Relaxed structures: amorphous SiO2/HfO2 with an oxide layer of 50% Tc and 50% Y

Each slab has the added oxide between SiO2 below and HfO2 above. Learned potentials melted, quenched and relaxed it. DFT then relaxed only its middle, for up to 12 steps.

A slab (Hf24O116Si24Tc4Y4), relaxed in r2SCAN:
172
Lattice="10.5 0 0 0 10.5 0 0 0 31" pbc="T T F"
O 4.412 6.795 5.322
O 7.144 5.593 5.423
O 6.762 8.245 5.461
O 9.366 8.758 5.47
O 7.743 0.365 5.655
O 1.712 7.989 5.652
Si 6.051 6.814 5.836
O 9.973 4.476 5.904
O 1.966 5.513 5.857
Si 2.872 6.86 6.042
Si 7.913 9.271 6.05
O 7.751 3.126 6.2
Si 8.308 4.665 6.226
O 5.55 1.588 6.331
Si 0.274 8.526 6.289
Si 7.18 1.645 6.53
Si 0.908 4.649 6.763
O 0.64 10.018 6.781
O 3.124 0.401 6.882
O 1.903 3.441 7.286
Si 4.538 0.977 7.449
O 5.881 6.712 7.448
O 10.245 7.582 7.489
O 8.402 5.485 7.623
O 3.268 7.054 7.62
O 7.734 9.245 7.699
Si 1.796 0.036 7.752
O 4.245 4.676 7.824
O 7.498 1.3 8.108
O 0.429 5.288 8.196
Si 4.544 6.226 8.206
Si 3.195 3.532 8.298
Si 9.655 6.299 8.274
O 5.365 10.351 8.299
O 4.045 2.17 8.407
O 1.057 1.199 8.646
Si 6.973 10.341 8.657
O 2.264 9.379 8.797
O 2.385 3.39 9.734
Si 1.012 2.463 9.794
O 4.917 6.253 9.756
O 10.331 3.611 9.904
O 9.347 6.225 9.859
O 6.933 10.071 10.231
Si 2.777 9.171 10.323
O 4.118 10.058 10.574
Si 9.924 4.971 10.781
O 3.169 7.666 10.865
O 0.788 1.725 11.234
Si 4.638 6.999 11.151
O 1.515 9.574 11.228
Si 5.625 9.781 11.207
O 5.688 8.173 11.486
O 0.67 5.755 11.552
O 6.408 3.713 11.669
O 8.908 4.448 11.88
O 4.798 5.91 12.346
O 5.702 0.198 12.483
O 8.77 1.929 12.483
Si 10.353 1.607 12.554
Si 1.35 9.601 12.838
Tc 7.504 3.349 12.88
Si 1.056 6.402 12.977
O 0.074 0.105 13.146
O 3.695 3.462 13.11
O 0.943 8.014 13.235
Si 3.878 5.029 13.329
O 2.541 5.936 13.383
Y 4.259 1.328 13.505
O 2.648 10.286 13.507
O 0.467 2.744 13.589
O 6.521 2.276 13.847
O 7.632 4.581 14.054
O 0.164 5.503 14.08
Si 0.524 4.006 14.529
O 4.355 5.01 14.99
O 5.406 10.136 15.115
O 1.871 3.98 15.403
O 2.581 8.783 15.634
O 3.983 2.272 15.689
Si 3.447 3.816 15.706
O 9.892 3.643 15.792
O 7.627 9.032 16.432
O 10.438 9.001 16.495
Tc 5.962 9.434 16.532
O 5.037 8.02 16.836
O 9.881 6.116 16.865
Tc 1.596 8.915 16.961
O 3.635 4.18 17.3
Tc 9.961 4.475 17.363
Y 5.357 5.623 17.481
O 5.791 0.147 17.8
Y 4.47 2.2 17.881
O 1.747 7.463 17.91
O 2.002 10.361 17.875
Y 9.041 7.889 18.022
O 0.924 3.962 18.12
O 7.142 6.862 18.15
O 6.053 3.683 18.208
O 8.648 3.921 18.25
O 2.852 1.924 19.599
O 4.956 5.974 19.609
O 10.125 6.052 19.591
O 0.081 8.922 19.657
O 7.956 8.943 19.675
O 7.966 1.699 19.779
O 5.449 1.729 19.88
O 0.302 1.818 19.882
O 2.35 5.371 19.948
O 2.606 8.861 19.969
O 5.418 8.941 19.963
Hf 1.555 0.127 20.089
Hf 6.855 3.425 20.064
Hf 6.637 7.197 20.13
Hf 6.732 0.074 20.229
Hf 1.573 3.512 20.155
Hf 1.433 7.167 20.16
O 7.476 5.331 20.256
Hf 9.374 1.807 21.318
Hf 4.009 5.461 21.339
Hf 9.194 5.46 21.341
Hf 4.139 1.892 21.409
Hf 4.044 8.862 21.419
Hf 9.361 8.902 21.357
O 8.357 3.515 21.542
O 2.962 0.225 21.56
O 3.006 3.58 21.592
O 8.172 7.265 21.591
O 8.205 0.08 21.661
O 5.522 3.673 21.664
O 0.304 3.784 21.684
O 2.901 7.125 21.676
O 0.29 0.059 21.763
O 0.232 7.212 21.816
O 5.507 0.167 21.872
O 5.423 7.12 21.863
O 4.365 1.91 23.49
O 9.619 1.908 23.466
O 4.364 5.409 23.489
O 9.618 5.407 23.466
O 4.364 8.908 23.49
O 9.617 8.908 23.466
O 1.647 1.902 23.675
O 6.892 1.911 23.674
O 1.646 5.404 23.673
O 6.891 5.408 23.674
O 1.647 8.904 23.676
O 6.889 8.909 23.676
Hf 0.532 0.153 23.954
Hf 5.777 0.16 23.971
Hf 0.532 3.653 23.951
Hf 5.777 3.659 23.972
Hf 0.532 7.154 23.951
Hf 5.777 7.158 23.971
Hf 3.112 1.902 25.073
Hf 8.369 1.908 25.054
Hf 3.111 5.403 25.071
Hf 8.369 5.407 25.053
Hf 3.112 8.903 25.073
Hf 8.368 8.907 25.054
O 4.407 0.157 25.446
O 9.66 0.158 25.422
O 4.408 3.656 25.447
O 9.663 3.655 25.422
O 4.408 7.154 25.446
O 9.661 7.158 25.421
O 1.964 0.152 25.494
O 7.221 0.161 25.489
O 1.964 3.653 25.489
O 7.223 3.66 25.49
O 1.964 7.152 25.489
O 7.222 7.157 25.488

A slab (Hf24O116Si24Tc4Y4), relaxed in r2SCAN:
172
Lattice="10.5 0 0 0 10.5 0 0 0 31" pbc="T T F"
O 4.008 6.889 5.376
O 0.987 2.714 5.514
O 1.86 5.415 5.502
O 1.375 8.033 5.56
O 0.278 0.039 5.707
O 5.607 4.732 5.746
O 6.736 7.254 5.761
O 9.162 8.438 5.914
Si 2.464 6.873 5.973
O 5.872 1.86 6.097
Si 0.933 4.253 6.136
Si 5.41 6.345 6.07
O 9.908 4.815 6.241
Si 0.179 8.973 6.213
Si 1.073 1.298 6.366
O 6.916 9.828 6.359
O 2.594 0.757 6.587
Si 6.163 3.413 6.564
O 7.766 3.491 6.582
Si 7.649 8.38 6.552
Si 6.219 0.589 7.094
Si 8.824 4.387 7.382
O 2.664 7.051 7.593
O 1.383 4.031 7.665
O 5.21 6.527 7.669
O 4.829 0.07 7.79
O 0.377 8.959 7.811
O 0.527 1.597 7.896
Si 3.307 0.58 8.042
O 5.564 3.476 8.064
O 8.032 5.595 8.062
O 7.292 1.156 8.206
O 7.77 8.082 8.162
Si 3.836 6.4 8.52
Si 0.557 3.048 8.644
O 9.531 3.603 8.622
O 3.46 4.846 8.642
O 3.392 2.081 8.664
Si 4.21 3.451 8.928
O 2.446 10.055 9.004
Si 8.008 6.796 9.123
Si 1.126 9.132 9.241
Si 7.322 1.022 9.783
O 9.418 6.841 9.874
O 4.222 7.096 9.949
O 1.381 7.691 9.933
O 1.201 3.001 10.129
O 8.858 0.958 10.236
O 6.822 6.576 10.21
O 6.579 10.121 10.183
O 0.215 9.816 10.401
O 4.573 3.51 10.463
O 6.695 2.182 10.706
Si 0.253 6.881 10.818
O 0.902 5.411 10.996
Si 5.451 6.893 11.015
Si 9.547 10.447 11.267
Si 1.274 3.934 11.481
Si 6.696 9.642 11.725
Si 4.399 4.093 11.929
O 5.824 8.27 11.889
O 4.985 5.639 11.976
O 8.356 9.449 11.957
O 2.772 3.968 12.205
O 10.366 7.506 12.218
Si 6.591 2.069 12.331
O 10.104 0.776 12.536
O 0.111 3.372 12.463
O 6.274 0.452 12.638
O 5.389 3.084 12.801
O 8.058 2.446 12.948
Si 9.682 2.24 13.17
O 1.551 9.363 13.702
Y 9.796 8.406 14.029
O 10.06 2.272 14.722
O 4.107 8.584 14.679
O 0.593 6.53 14.768
Tc 2.799 9.652 14.849
O 3.331 0.785 14.902
O 9.444 10.359 15.12
O 5.189 4.793 15.293
O 8.808 7.838 15.807
Tc 10.028 1.069 16.262
Tc 1.17 5.948 16.271
O 2.873 6.298 16.376
O 2.127 9.299 16.403
O 0.846 4.316 16.472
O 1.14 1.615 16.667
Tc 4.995 4.649 16.946
O 8.84 1.941 17.038
O 3.551 3.678 17.129
Y 3.363 1.387 17.39
O 6.213 3.563 17.447
O 5.359 6.334 17.502
O 0.375 6.853 17.503
O 10.245 10.123 17.507
Y 3.848 8.127 17.577
Hf 8.733 8.613 17.59
O 4.538 10.128 17.573
O 7.253 9.835 17.689
O 7.721 7.585 19.034
O 2.098 1.175 19.114
O 2.26 8.296 19.147
O 4.675 1.625 19.233
Hf 6.017 10.338 19.165
O 2.075 5.08 19.264
O 7.191 1.51 19.374
O 4.764 4.802 19.413
O 10.013 5.033 19.424
O 5.011 8.286 19.433
O 10.072 8.408 19.393
O 10.012 1.297 19.516
Y 0.744 3.19 19.493
O 7.283 4.808 19.467
Hf 0.835 6.615 19.75
Hf 0.702 10.161 19.674
Hf 6.115 3.161 19.844
Hf 6.148 6.48 19.773
O 7.49 9.919 20.679
Hf 3.392 1.349 20.896
Hf 8.588 1.309 20.907
Hf 8.699 4.832 20.947
Hf 3.347 4.885 20.889
Hf 8.622 8.267 20.924
Hf 3.484 8.409 20.923
O 2.313 3.094 20.993
O 2.203 10.085 21.084
O 2.255 6.702 21.204
O 4.755 10.198 21.218
O 7.517 3.088 21.288
O 7.456 6.604 21.326
O 4.792 3.078 21.401
O 10.003 3.148 21.35
O 4.767 6.594 21.351
O 10.048 6.65 21.375
O 9.988 10.063 21.372
O 3.621 1.36 23.039
O 8.871 1.363 23.028
O 3.621 4.859 23.039
O 8.875 4.865 23.025
O 3.617 8.367 23.04
O 8.871 8.374 23.025
O 0.903 1.364 23.23
O 6.149 1.361 23.233
O 0.903 4.862 23.227
O 6.149 4.864 23.225
O 0.9 8.366 23.232
O 6.147 8.364 23.226
Hf 5.035 3.112 23.519
Hf 10.288 3.112 23.51
Hf 5.034 6.613 23.52
Hf 10.29 6.613 23.508
Hf 5.032 10.113 23.522
Hf 10.286 10.116 23.512
Hf 2.372 1.361 24.625
Hf 7.626 1.362 24.615
Hf 2.372 4.859 24.623
Hf 7.625 4.864 24.61
Hf 2.37 8.363 24.626
Hf 7.624 8.365 24.611
O 1.224 3.113 25.046
O 3.669 3.109 24.995
O 6.48 3.117 25.041
O 8.919 3.115 24.981
O 1.227 6.611 25.041
O 3.67 6.612 24.995
O 6.481 6.615 25.039
O 8.922 6.616 24.978
O 1.225 10.114 25.046
O 3.668 10.112 25
O 6.479 10.111 25.044
O 8.92 10.116 24.988

A slab (Hf24O116Si24Tc4Y4), relaxed in r2SCAN:
172
Lattice="10.5 0 0 0 10.5 0 0 0 31" pbc="T T F"
O 7.545 0.778 5.327
O 10.329 0.141 5.444
O 1.851 8.677 5.555
O 4.796 1.503 5.671
O 2.276 0.732 5.821
O 6.737 3.185 5.839
O 2.401 5.958 5.773
Si 8.825 0.057 6.056
Si 6.364 1.635 6.084
O 4.416 7.71 6.056
O 8.548 8.969 6.051
Si 1.202 10.078 6.149
Si 2.773 7.508 6.209
O 2.776 3.269 6.331
O 6.147 5.694 6.251
Si 3.366 1.736 6.438
Si 2.027 4.667 6.741
O 0.393 4.509 6.787
Si 6.69 4.343 6.952
O 9.346 6.672 6.992
Si 5.548 6.995 7.013
Si 8.456 7.984 7.317
O 8.212 4.478 7.495
O 6.854 7.806 7.525
O 8.913 0.657 7.588
Si 9.656 5.201 7.603
O 6.475 1.238 7.667
O 0.888 9.844 7.739
O 2.497 7.604 7.808
O 3.584 1.217 7.954
O 5.593 3.934 8.094
O 2.55 5.073 8.229
O 4.798 6.534 8.373
O 9.142 8.653 8.621
Si 7.773 1.135 8.65
Si 3.217 6.475 8.719
Si 0.05 9.358 9.041
O 10.115 5.268 9.15
O 7.711 2.625 9.442
Si 3.585 0.815 9.521
Si 6.699 3.969 9.567
O 4.628 10.036 9.56
O 10.215 0.177 9.913
O 0.908 8.286 9.887
O 7.355 0.173 9.954
O 7.757 5.177 10.096
O 6.563 7.91 10.115
O 4.263 2.036 10.238
O 3.162 6.527 10.303
O 2.226 0.452 10.412
Si 9.334 5.409 10.559
Tc 5.843 9.247 10.74
O 5.638 4.064 10.756
Si 0.761 0.35 11.156
O 9.84 6.819 11.332
O 9.841 4.174 11.449
Si 0.585 7.924 11.447
Si 4.79 2.893 11.498
O 4.363 8.487 11.581
Si 3.428 7.123 11.777
O 0.19 1.646 11.919
O 0.417 9.483 12.042
O 3.454 3.455 12.193
O 6.655 9.654 12.219
Y 7.687 1.143 12.29
O 5.838 1.971 12.284
O 1.887 7.398 12.253
Si 10.262 3.107 12.59
O 4.254 6.191 12.746
O 8.882 2.773 13.367
O 1.05 3.671 13.352
Si 2.643 3.382 13.61
O 5.799 4.294 13.921
O 2.866 1.901 14.146
Si 4.637 5.382 14.14
O 3.239 4.584 14.512
O 7.195 0.98 14.551
O 3.312 9.877 14.597
Y 7.3 3.344 15.06
O 6.44 8.858 15.082
O 5.031 6.437 15.261
Tc 2.854 0.613 15.625
O 0.979 1.143 15.596
O 9.003 9.956 15.805
Tc 7.332 10.155 15.806
O 7.779 5.387 15.968
O 1.202 3.667 16.189
O 4.185 1.463 16.281
O 2.049 6.516 16.283
O 9.396 2.824 16.609
Hf 6.428 6.859 16.621
Si 0.405 2.237 16.682
O 2.568 10.149 17.119
O 6.661 0.466 17.178
Tc 1.723 5.116 17.157
O 7.489 8.481 17.215
O 6.901 3.278 17.325
O 3.216 4.353 17.583
Hf 8.464 4.484 17.691
O 0.007 5.295 17.791
O 5.008 6.95 18.013
O 0.96 1.69 18.075
O 7.328 6.129 18.438
Y 3.197 7.935 18.631
Y 5.774 2.162 18.798
O 2.075 5.915 18.978
Hf 8.083 8.31 19.105
Hf 2.296 0.603 19.173
O 3.619 2.173 19.315
O 5.134 4.296 19.505
O 9.649 7.298 19.544
O 1.55 9.216 19.462
O 4.178 9.839 19.53
O 8.354 10.197 19.532
O 8.819 4.417 19.652
O 1.082 3.754 19.84
Hf 3.166 4.083 19.859
Hf 5.879 6.107 19.997
Hf 0.171 5.705 20.126
O 6.636 7.983 20.415
O 7.097 2.145 20.548
O 4.207 7.155 20.558
O 1.532 1.098 20.898
O 1.146 6.984 21.243
Hf 8.207 0.468 21.289
Hf 4.813 9.006 21.264
Hf 8.13 3.701 21.366
Hf 1.088 8.914 21.404
O 9.48 2.078 21.58
Hf 0.873 2.812 21.589
O 6.655 5.067 21.652
O 2.767 4.103 21.762
O 10.005 4.654 21.874
O 2.95 9.568 21.933
O 9.856 9.864 21.903
O 6.388 10.186 21.895
O 1.145 8.645 23.549
O 4.654 8.644 23.549
O 8.164 8.646 23.549
O 1.152 3.394 23.556
O 4.653 3.393 23.554
O 8.156 3.396 23.552
O 1.152 0.672 23.743
O 4.654 0.669 23.745
O 8.155 0.672 23.74
O 1.151 5.92 23.745
O 4.652 5.918 23.746
O 8.153 5.921 23.741
Hf 2.9 4.804 24.039
Hf 6.403 4.805 24.036
Hf 9.901 4.803 24.037
Hf 2.901 10.058 24.032
Hf 6.406 10.056 24.03
Hf 9.903 10.053 24.034
Hf 1.152 2.138 25.138
Hf 4.654 2.141 25.136
Hf 8.155 2.139 25.134
Hf 1.15 7.392 25.133
Hf 4.653 7.391 25.132
Hf 8.155 7.391 25.132
O 2.903 3.434 25.512
O 6.405 3.433 25.507
O 9.899 3.431 25.51
O 2.899 8.684 25.5
O 6.405 8.684 25.5
O 9.904 8.683 25.512
O 2.903 0.992 25.56
O 6.404 0.992 25.559
O 9.903 0.988 25.561
O 2.901 6.245 25.561
O 6.403 6.243 25.559
O 9.9 6.239 25.561

A slab (Hf24O116Si24Tc4Y4), relaxed in r2SCAN:
172
Lattice="10.5 0 0 0 10.5 0 0 0 31" pbc="T T F"
O 6.318 6.711 5.337
O 3.939 5.173 5.36
O 8.316 8.392 5.515
O 1.421 1.264 5.591
O 9.181 1.003 5.657
O 1.202 4.577 5.655
O 3.978 0.631 5.792
O 5.67 9.144 5.824
O 0.269 9.429 5.792
O 8.992 4.563 5.853
O 10.44 6.802 5.863
O 6.534 1.057 6.016
Si 5.37 5.598 6.029
Si 6.825 8.054 6.098
Si 0.126 0.5 6.174
O 6.305 4.277 6.185
Si 2.709 4.539 6.247
Si 9.786 8.22 6.222
Si 10.389 5.257 6.336
Si 5.329 0.082 6.466
Si 2.78 1.459 6.46
O 3.137 3.019 6.545
Si 7.97 1.132 6.738
Si 7.769 4.099 6.843
O 8.038 2.604 7.374
O 4.993 6.322 7.429
O 2.613 5.385 7.632
O 7.034 8.044 7.727
O 0.086 0.824 7.787
O 9.595 8.329 7.837
O 8.042 10.459 7.85
O 2.591 0.856 7.961
O 10.423 5.112 7.97
O 5.168 0.045 8.089
O 7.86 4.992 8.193
Si 8.206 8.943 8.416
Si 3.793 6.082 8.472
Si 1.27 0.757 8.888
O 5.606 2.654 9.142
Si 9.235 4.966 9.062
O 3.665 7.432 9.332
Si 5.415 1.012 9.392
O 4.196 4.9 9.469
O 1.24 9.82 9.712
O 0.881 1.905 9.951
O 9.214 6.274 10.002
O 8.19 8.767 9.993
O 6.782 0.494 10.075
O 9.534 3.75 10.066
Si 5.211 3.89 10.138
O 4.263 1.023 10.541
O 6.506 4.779 10.669
Si 8.883 7.577 10.839
Si 10.188 2.515 10.913
Si 3.888 7.862 10.89
O 8.881 1.562 11.197
Si 1.131 9.098 11.202
O 4.785 9.119 11.305
O 2.361 8.015 11.412
O 10.244 8.195 11.433
Si 7.462 0.872 11.501
O 4.444 3.411 11.485
O 4.892 6.714 11.645
Si 6.312 5.902 11.809
O 7.549 7.095 11.791
Si 4.624 1.853 11.925
O 6.268 1.796 12.209
O 0.376 2.786 12.333
O 1.203 10.221 12.314
O 7.63 10.114 12.493
Y 6.149 8.709 12.811
O 3.722 1.458 13.156
O 6.354 5.398 13.313
Y 1.587 1.395 13.447
O 8.058 1.888 14.246
O 2.46 4.1 14.281
O 2.773 6.771 14.268
Y 7.397 4.036 14.503
O 10.218 0.105 14.592
O 4.963 8.514 14.746
O 9.095 5.145 15.002
Tc 8.736 0.628 15.222
Tc 2.533 5.454 15.265
O 2.721 10.126 15.287
O 7.674 9.829 15.44
O 1.325 2.011 15.787
Tc 3.905 9.123 15.981
O 0.974 5.609 16.111
O 3.9 5.24 16.346
Si 9.759 5.502 16.399
O 6.683 3.865 16.518
O 9.039 1.421 16.739
O 3.84 2.239 16.863
O 3.16 7.879 16.882
O 9.384 6.888 17.104
O 4.866 10.054 17.068
Tc 2.223 2.007 17.248
O 9.648 4.25 17.451
O 6.632 6.728 17.666
Hf 5.578 5.209 17.788
Hf 7.874 2.816 17.986
O 1.953 0.53 18.114
O 1.684 3.356 18.184
O 6.785 1.257 18.335
Hf 8.354 7.41 18.755
O 6.81 4.227 19.012
Hf 5.657 10.349 19.141
Hf 0.223 4.523 19.347
O 1.426 6.052 19.323
O 4.302 5.678 19.4
O 9.552 8.797 19.394
O 6.814 8.723 19.455
O 3.871 9.034 19.475
O 4.089 1.276 19.643
O 9.044 2.805 19.611
O 9.035 5.739 19.739
Hf 2.865 7.283 19.919
Hf 2.518 10.451 20.256
O 0.655 0.525 20.722
O 1.578 8.626 20.733
O 0.768 3.425 20.837
Hf 7.644 4.696 20.85
O 6.014 0.21 21.095
O 6.425 6.239 21.233
O 6.031 3.537 21.305
Hf 10.074 9.117 21.259
Hf 9.947 2.033 21.361
Hf 4.655 5.185 21.421
Hf 4.827 1.879 21.469
O 3.559 6.894 21.734
Y 6.604 8.555 21.671
O 8.654 7.718 21.8
O 8.884 0.17 21.883
O 3.381 0.383 21.948
O 3.585 3.552 21.89
O 8.745 3.591 22.016
O 4.861 1.909 23.558
O 10.11 1.908 23.556
O 4.861 5.414 23.558
O 10.111 5.418 23.554
O 4.861 8.915 23.558
O 10.112 8.915 23.555
O 2.333 1.918 23.752
O 7.583 1.919 23.752
O 2.334 5.418 23.753
O 7.582 5.418 23.75
O 2.333 8.917 23.751
O 7.585 8.916 23.751
Hf 3.449 0.168 24.041
Hf 8.699 0.168 24.039
Hf 3.448 3.668 24.044
Hf 8.696 3.669 24.041
Hf 3.448 7.169 24.041
Hf 8.699 7.168 24.039
Hf 0.863 1.915 25.14
Hf 6.113 1.915 25.142
Hf 0.862 5.417 25.14
Hf 6.113 5.417 25.142
Hf 0.863 8.916 25.14
Hf 6.115 8.916 25.142
O 4.821 0.168 25.514
O 10.069 0.167 25.512
O 4.82 3.667 25.516
O 10.07 3.669 25.51
O 4.82 7.171 25.514
O 10.069 7.169 25.512
O 2.01 0.167 25.565
O 7.261 0.166 25.564
O 2.01 3.667 25.568
O 7.261 3.668 25.568
O 2.01 7.167 25.566
O 7.262 7.165 25.566

A slab (Hf24O116Si24Tc4Y4), relaxed in r2SCAN:
172
Lattice="10.5 0 0 0 10.5 0 0 0 31" pbc="T T F"
O 1.486 5.811 5.278
O 2.027 2.975 5.534
O 1.448 0.438 5.572
O 0.643 8.482 5.635
O 3.98 1.221 5.949
O 9.312 0.175 5.953
O 10.128 4.132 6.031
Si 1.259 4.335 5.992
O 6.756 0.891 6.115
Si 1.515 7.2 6.187
O 5.111 9.277 6.196
Si 0.287 9.986 6.194
Si 2.407 1.551 6.268
O 3.102 7.544 6.401
Si 5.26 0.381 6.52
Si 8.188 0.898 6.927
Si 4.492 8.036 7.079
O 7.865 5.227 7.208
O 8.543 2.497 7.254
Si 9.067 4.085 7.287
O 5.612 6.841 7.275
O 1.867 4.511 7.495
O 0.76 6.857 7.593
O 0.387 9.993 7.817
O 2.063 1.444 7.898
O 5.217 0.581 8.121
Si 6.961 6.324 8.073
O 8.077 10.421 8.272
Si 0.943 5.465 8.415
O 10.018 4.666 8.537
O 7.754 7.709 8.506
O 4.125 8.691 8.536
Si 0.948 0.635 8.819
Si 7.73 9.17 9.194
Si 4.861 9.972 9.229
O 10.205 1.61 9.336
O 6.672 5.41 9.437
O 1.694 5.658 9.797
O 6.272 9.399 9.826
O 1.655 0.296 10.235
O 8.083 3.155 10.151
O 8.96 9.254 10.21
O 4.174 0.052 10.525
Si 9.396 2.269 10.6
Si 6.946 4.268 10.584
O 0.516 7.773 10.793
O 5.518 3.513 10.907
Si 1.541 6.563 11.129
Si 2.882 0.667 11.23
Si 9.572 8.249 11.28
O 10.435 3.21 11.427
O 3.258 2.24 11.493
O 8.547 7.047 11.484
O 2.93 7.124 11.618
O 8.895 1.132 11.659
O 7.389 4.883 12.018
Si 4.463 3.162 12.072
O 0.764 5.597 12.188
Si 7.567 6.399 12.62
O 9.701 9.141 12.639
O 2.716 10.423 12.649
Si 0.384 4.116 12.662
O 6.155 7.136 12.719
O 3.853 4.503 12.817
Si 9.414 0.276 12.934
O 0.444 0.82 13.25
Y 4.134 7.109 13.299
O 5.188 2.385 13.363
O 1.586 3.496 13.563
O 9.64 4.294 13.743
O 8.368 6.56 14.031
O 8.443 0.129 14.177
Si 2.826 4.369 14.162
Tc 1.69 10.274 14.252
O 2.389 5.897 14.431
O 2.617 8.667 14.431
O 7.582 2.6 14.65
O 6.098 4.794 14.719
Tc 6.019 3.124 14.868
Y 8.69 8.595 14.937
O 0.336 9.662 15.117
O 2.428 0.847 15.28
Tc 9.746 5.251 15.316
O 0.083 6.818 15.345
O 3.636 3.74 15.387
O 6.318 8.52 15.461
O 4.345 6.795 15.617
O 0.387 4.277 16.062
Hf 2.276 7.26 16.065
O 8.393 5.134 16.296
O 5.689 2.735 16.528
Tc 5.326 7.98 16.762
O 3.76 8.733 16.944
O 8.92 8.346 17.015
O 1.145 8.491 17.212
Y 4.242 4.524 17.418
O 2.575 5.945 17.54
O 5.68 6.399 17.654
Si 10.229 7.949 17.833
O 6.08 8.927 18.048
O 10.46 6.371 18.154
O 5.547 4.019 19.253
O 10.247 8.608 19.337
O 2.942 4.096 19.375
Hf 1.486 5.82 19.38
Y 6.957 5.872 19.512
O 2.821 0.748 19.643
O 0.346 0.84 19.591
O 8.102 0.83 19.594
O 5.609 0.853 19.583
O 0.427 4.088 19.556
O 8.177 4.066 19.605
O 2.459 7.764 19.728
O 7.795 7.858 19.72
Hf 6.88 9.685 19.832
Hf 1.509 2.45 20.035
Hf 6.819 2.496 19.985
Hf 1.467 9.622 19.985
O 5.184 6.151 20.779
O 0.067 6.206 20.909
O 5.231 9.25 20.928
Hf 4.203 4.281 21.017
Hf 4.218 0.734 21.066
Hf 9.464 0.795 21.137
Hf 9.504 4.338 21.085
Hf 9.317 7.815 21.096
Hf 3.89 7.667 21.161
O 5.346 2.579 21.392
O 0.102 2.527 21.477
O 2.781 5.856 21.523
O 0.132 9.548 21.503
O 2.842 2.538 21.555
O 8.06 2.483 21.606
O 8.123 5.982 21.553
O 2.815 9.551 21.596
O 8.035 9.615 21.571
O 3.967 0.76 23.235
O 9.214 0.769 23.223
O 3.971 4.262 23.233
O 9.216 4.267 23.227
O 3.971 7.754 23.238
O 9.218 7.763 23.228
O 1.44 0.755 23.419
O 6.686 0.77 23.427
O 1.441 4.254 23.421
O 6.689 4.272 23.432
O 1.445 7.753 23.426
O 6.689 7.766 23.43
Hf 2.557 2.506 23.712
Hf 7.802 2.519 23.712
Hf 2.559 6.003 23.716
Hf 7.804 6.018 23.716
Hf 2.557 9.506 23.718
Hf 7.802 9.519 23.71
Hf 5.218 0.765 24.821
Hf 10.467 0.757 24.807
Hf 5.218 4.265 24.823
Hf 10.468 4.255 24.811
Hf 5.22 7.762 24.825
Hf 10.469 7.755 24.812
O 1.116 2.503 25.234
O 3.924 2.514 25.19
O 6.367 2.516 25.243
O 9.175 2.515 25.183
O 1.113 6.002 25.235
O 3.921 6.006 25.198
O 6.366 6.018 25.249
O 9.172 6.013 25.189
O 1.112 9.505 25.235
O 3.921 9.512 25.196
O 6.364 9.516 25.24
O 9.171 9.518 25.181
